Relaxed crystal structures

CaYO2 (P4/mmm), relaxed in r2SCAN+rVV10:
{"group": "P4/mmm", "cell": {"a": 3.373, "c": 4.76}, "sites": [["Y", "1a", 0, 0, 0], ["Ca", "1d", 0.5, 0.5, 0.5], ["O", "1c", 0.5, 0.5, 0], ["O", "1b", 0, 0, 0.5]]}

CaYO2 (P4/mmm), relaxed in PBEsol:
{"group": "P4/mmm", "cell": {"a": 3.359, "c": 4.738}, "sites": [["Y", "1a", 0, 0, 0], ["Ca", "1d", 0.5, 0.5, 0.5], ["O", "1c", 0.5, 0.5, 0], ["O", "1b", 0, 0, 0.5]]}

SrY3O5 (Cmcm), relaxed in r2SCAN+rVV10:
{"group": "Cmcm", "cell": {"a": 3.346, "b": 11.182, "c": 14.064}, "sites": [["Y", "4a", 0, 0, 0], ["Y", "8f", 0, 0.2611, 0.1123], ["Sr", "4c", 0, 0.5124, 0.25], ["O", "4c", 0, 0.1743, 0.25], ["O", "8f", 0, 0.358, 0.5453], ["O", "8f", 0, 0.0995, 0.6382]]}

Y3O4 (R-3m), no spin, relaxed in r2SCAN+rVV10:
{"group": "R-3m", "cell": {"a": 3.566, "c": 26.077}, "sites": [["Y", "3a", 0, 0, 0], ["Y", "6c", 0, 0, 0.2248], ["O", "6c", 0, 0, 0.3845], ["O", "6c", 0, 0, 0.1339]]}

Ba3Y2O5 (I4/mmm), relaxed in r2SCAN+rVV10:
{"group": "I4/mmm", "cell": {"a": 4.41, "c": 23.461}, "sites": [["Ba", "2b", 0, 0, 0.5], ["Ba", "4e", 0, 0, 0.3299], ["Y", "4e", 0, 0, 0.0906], ["O", "2a", 0, 0, 0], ["O", "8g", 0, 0.5, 0.1022]]}

Ba4Y2O5 (P4/mmm), relaxed in r2SCAN+rVV10:
{"group": "P4/mmm", "cell": {"a": 4.408, "c": 15.409}, "sites": [["Ba", "1c", 0.5, 0.5, 0], ["Ba", "2h", 0.5, 0.5, 0.2599], ["Ba", "1b", 0, 0, 0.5], ["Y", "2g", 0, 0, 0.1378], ["O", "1a", 0, 0, 0], ["O", "4i", 0, 0.5, 0.1557]]}

BaYO2 (P63/mmc), relaxed in r2SCAN+rVV10:
{"group": "P6_3/mmc", "cell": {"a": 3.526, "c": 12.719}, "sites": [["Y", "2a", 0, 0, 0], ["Ba", "2d", "1/3", "2/3", 0.75], ["O", "4f", "1/3", "2/3", 0.0897]]}

BaYO2 (R-3m), relaxed in r2SCAN+rVV10:
{"group": "R-3m", "cell": {"a": 3.511, "c": 18.73}, "sites": [["Y", "3a", 0, 0, 0], ["Ba", "3b", 0, 0, 0.5], ["O", "6c", 0, 0, 0.2719]]}

Ba2YO3 (P-3m1), relaxed in r2SCAN+rVV10:
{"group": "P-3m1", "cell": {"a": 3.597, "c": 9.545}, "sites": [["Y", "1a", 0, 0, 0], ["Ba", "2d", "1/3", "2/3", 0.6704], ["O", "2d", "1/3", "2/3", 0.1177], ["O", "1b", 0, 0, 0.5]]}

Ba2YO3 (P4/nmm), relaxed in r2SCAN+rVV10:
{"group": "P4/nmm", "origin": 2, "cell": {"a": 4.373, "c": 14.2}, "sites": [["Y", "2c", 0.25, 0.25, 0.2276], ["Ba", "2c", 0.25, 0.25, 0.9009], ["Ba", "2c", 0.25, 0.25, 0.6326], ["O", "2c", 0.25, 0.25, 0.0764], ["O", "4f", 0.75, 0.25, 0.2522]]}

Ba2YO3 (I4mm), relaxed in r2SCAN+rVV10:
{"group": "I4mm", "cell": {"a": 4.396, "c": 13.528}, "sites": [["Y", "2a", 0, 0, 0], ["Ba", "2a", 0, 0, 0.6236], ["Ba", "2a", 0, 0, 0.3507], ["O", "2a", 0, 0, 0.1587], ["O", "4b", 0, 0.5, 0.9799]]}
